Relaxed crystal structures

Ba3CaTa2O9 (P-3m1), relaxed in r2SCAN:
{"group": "P-3m1", "cell": {"a": 5.908, "c": 7.298}, "sites": [["Ba", "1a", 0, 0, 0], ["Ba", "2d", "1/3", "2/3", 0.3324], ["Ca", "1b", 0, 0, 0.5], ["Ta", "2d", "1/3", "2/3", 0.8316], ["O", "3e", 0.5, 0, 0], ["O", "6i", 0.1772, 0.8228, 0.687]]}
